Relaxed structures: P42/mnm SnO2(101) on P63/mmc MoSe2(0001)

2 cells of SnO2(101) on 6 of MoSe2(0001), with [10-1] along [1-100]; the film is strained by +4.5% and +0.0% in the plane and −1.8% along its normal. The learned potential PET-MAD placed the film on the substrate, for up to three pairs of terminations. DFT then relaxed up to 6 Å on each side of the interface, with the rest of the substrate held and the rest of the film rigid, and the same atoms of each slab alone.

The interface (24 Mo, 56 O, 48 Se and 28 Sn atoms), relaxed in r2SCAN+rVV10:
156
Lattice="0 5.733 0 -9.9299 0 0 0 0 56" pbc="T T F"
Se -8.27 0.955 6.638
Se -4.96 0.955 6.638
Se -1.65 0.955 6.638
Se -9.925 3.822 6.638
Se -6.615 3.822 6.638
Se -3.305 3.822 6.638
Mo -9.927 1.91 8.292
Mo -6.617 1.91 8.292
Mo -3.307 1.91 8.292
Mo -8.272 4.777 8.292
Mo -4.962 4.777 8.292
Mo -1.652 4.777 8.292
Se -8.273 0.954 9.941
Se -4.963 0.954 9.941
Se -1.653 0.954 9.941
Se -9.928 3.821 9.941
Se -6.617 3.821 9.941
Se -3.308 3.821 9.941
Se -6.62 1.911 13.226
Se -3.31 1.911 13.226
Se 0 1.911 13.226
Se -8.275 4.777 13.226
Se -4.965 4.777 13.226
Se -1.655 4.777 13.226
Mo -8.275 0.956 14.885
Mo -4.965 0.956 14.885
Mo -1.655 0.956 14.885
Mo -6.62 3.822 14.885
Mo -3.31 3.822 14.885
Mo 0 3.822 14.885
Se -6.62 1.911 16.545
Se -3.31 1.911 16.545
Se 0 1.911 16.545
Se -8.275 4.777 16.545
Se -4.965 4.777 16.545
Se -1.655 4.777 16.545
Se -8.275 0.956 19.789
Se -4.965 0.956 19.789
Se -1.655 0.956 19.789
Se -6.62 3.822 19.789
Se -3.31 3.822 19.789
Se 0 3.822 19.789
Mo -6.62 1.911 21.448
Mo -3.31 1.911 21.448
Mo 0 1.911 21.448
Mo -8.275 4.777 21.448
Mo -4.965 4.777 21.448
Mo -1.655 4.777 21.448
Se -8.275 0.956 23.108
Se -4.965 0.956 23.108
Se -1.655 0.956 23.108
Se -6.62 3.822 23.108
Se -3.31 3.822 23.108
Se 0 3.822 23.108
Se -6.628 0.01 26.405
Se -8.28 2.856 26.384
Se -4.987 2.877 26.406
Se -1.674 2.857 26.365
Se -3.336 5.724 26.387
Se -0.013 5.723 26.363
Mo -3.317 1.902 28.032
Mo -0.019 1.901 28.023
Mo -8.3 4.767 28.029
Mo -1.667 4.768 28.025
Mo -6.641 1.919 28.068
Mo -4.976 4.786 28.07
Se -6.669 0.005 29.686
Se -3.294 -0.001 29.717
Se -8.323 2.866 29.715
Se -4.95 2.871 29.69
Se -1.669 2.858 29.664
Se -0.015 5.724 29.666
O -5.544 1.266 32.166
O -0.611 1.316 32.16
O -6.152 4.132 32.164
O -1.149 4.183 32.163
Sn -6.92 0.03 32.981
Sn -1.977 0.051 32.974
Sn -9.716 2.916 32.976
Sn -4.772 2.898 32.978
O -8.024 1.766 33.625
O -3.067 1.772 33.63
O -8.624 4.637 33.631
O -3.668 4.632 33.624
O -6.149 0.25 34.839
O -1.186 0.254 34.83
O -5.544 3.117 34.837
O -0.576 3.12 34.831
Sn -7.12 1.948 35.523
Sn -2.151 1.95 35.522
Sn -9.542 4.817 35.522
Sn -4.573 4.814 35.522
O -8.645 0.78 36.286
O -3.677 0.779 36.287
O -8.016 3.646 36.287
O -3.048 3.646 36.285
O -6.178 2.069 37.362
O -1.214 2.069 37.362
O -5.515 4.935 37.362
O -0.55 4.935 37.362
Sn -9.571 0.901 38.126
Sn -4.606 0.901 38.126
Sn -7.087 3.768 38.126
Sn -2.122 3.768 38.126
O -8.662 2.6 38.89
O -3.697 2.6 38.89
O -7.996 5.467 38.889
O -3.031 5.467 38.889
O -5.515 0.995 39.971
O -0.55 0.995 39.971
O -6.178 3.861 39.972
O -1.214 3.861 39.972
Sn -9.571 2.693 40.735
Sn -4.606 2.693 40.735
Sn -7.087 5.56 40.736
Sn -2.122 5.56 40.736
O -7.996 1.526 41.499
O -3.031 1.526 41.499
O -8.662 4.393 41.499
O -3.697 4.393 41.499
O -5.515 2.787 42.581
O -0.55 2.787 42.581
O -6.178 5.654 42.581
O -1.214 5.654 42.581
Sn -7.087 1.62 43.345
Sn -2.122 1.62 43.345
Sn -9.571 4.485 43.345
Sn -4.606 4.485 43.345
O -8.662 0.452 44.108
O -3.697 0.452 44.108
O -7.996 3.318 44.108
O -3.031 3.318 44.108
O -6.159 1.745 45.18
O -1.194 1.745 45.18
O -5.534 4.61 45.181
O -0.57 4.61 45.181
Sn -9.605 0.568 45.954
Sn -4.64 0.568 45.954
Sn -7.053 3.435 45.954
Sn -2.088 3.435 45.954
O -8.63 2.261 46.627
O -3.664 2.261 46.627
O -8.027 5.128 46.626
O -3.062 5.128 46.626
O -5.543 0.753 47.848
O -0.578 0.753 47.848
O -6.151 3.619 47.85
O -1.186 3.619 47.85
Sn -9.38 2.47 48.498
Sn -4.415 2.47 48.498
Sn -7.277 5.338 48.498
Sn -2.312 5.338 48.498
O -8.021 1.226 49.333
O -3.056 1.226 49.333
O -8.644 4.097 49.33
O -3.679 4.097 49.33

The strained slab of P42/mnm SnO2(101) alone (56 O and 28 Sn atoms), relaxed in r2SCAN+rVV10:
84
Lattice="0 5.733 0 -9.9299 0 0 0 0 30.24" pbc="T T F"
O -5.539 1.309 6.531
O -0.573 1.308 6.53
O -6.159 4.175 6.531
O -1.193 4.175 6.531
Sn -6.899 0.064 7.361
Sn -1.934 0.065 7.361
Sn -9.763 2.931 7.361
Sn -4.798 2.931 7.361
O -8.027 1.776 8.008
O -3.063 1.775 8.009
O -8.636 4.642 8.008
O -3.67 4.642 8.009
O -6.148 0.265 9.226
O -1.183 0.264 9.226
O -5.55 3.131 9.226
O -0.585 3.131 9.226
Sn -7.126 1.959 9.906
Sn -2.161 1.959 9.906
Sn -9.537 4.826 9.906
Sn -4.572 4.826 9.905
O -8.644 0.788 10.674
O -3.679 0.788 10.673
O -8.019 3.655 10.673
O -3.054 3.655 10.673
O -6.181 2.078 11.747
O -1.216 2.078 11.747
O -5.517 4.944 11.747
O -0.552 4.944 11.747
Sn -9.573 0.91 12.511
Sn -4.608 0.91 12.511
Sn -7.09 3.777 12.511
Sn -2.125 3.777 12.511
O -8.665 2.609 13.275
O -3.7 2.609 13.275
O -7.999 5.476 13.274
O -3.034 5.476 13.274
O -5.517 1.004 14.356
O -0.552 1.004 14.356
O -6.181 3.87 14.357
O -1.216 3.87 14.357
Sn -9.573 2.702 15.12
Sn -4.608 2.702 15.12
Sn -7.09 5.569 15.12
Sn -2.125 5.569 15.12
O -7.999 1.535 15.884
O -3.034 1.535 15.884
O -8.665 4.402 15.884
O -3.7 4.402 15.884
O -5.517 2.796 16.966
O -0.552 2.796 16.966
O -6.181 5.663 16.966
O -1.216 5.663 16.966
Sn -7.09 1.629 17.73
Sn -2.125 1.629 17.73
Sn -9.573 4.495 17.73
Sn -4.608 4.495 17.73
O -8.665 0.461 18.493
O -3.7 0.461 18.493
O -7.999 3.328 18.493
O -3.034 3.328 18.493
O -6.161 1.754 19.565
O -1.196 1.754 19.565
O -5.537 4.619 19.566
O -0.572 4.619 19.566
Sn -9.608 0.577 20.339
Sn -4.643 0.577 20.339
Sn -7.055 3.444 20.339
Sn -2.09 3.444 20.339
O -8.632 2.27 21.012
O -3.667 2.27 21.012
O -8.03 5.137 21.011
O -3.065 5.137 21.011
O -5.546 0.763 22.233
O -0.581 0.763 22.233
O -6.154 3.628 22.235
O -1.189 3.628 22.235
Sn -9.382 2.48 22.883
Sn -4.417 2.48 22.883
Sn -7.279 5.347 22.883
Sn -2.314 5.347 22.883
O -8.023 1.235 23.718
O -3.058 1.235 23.718
O -8.647 4.106 23.715
O -3.682 4.106 23.715
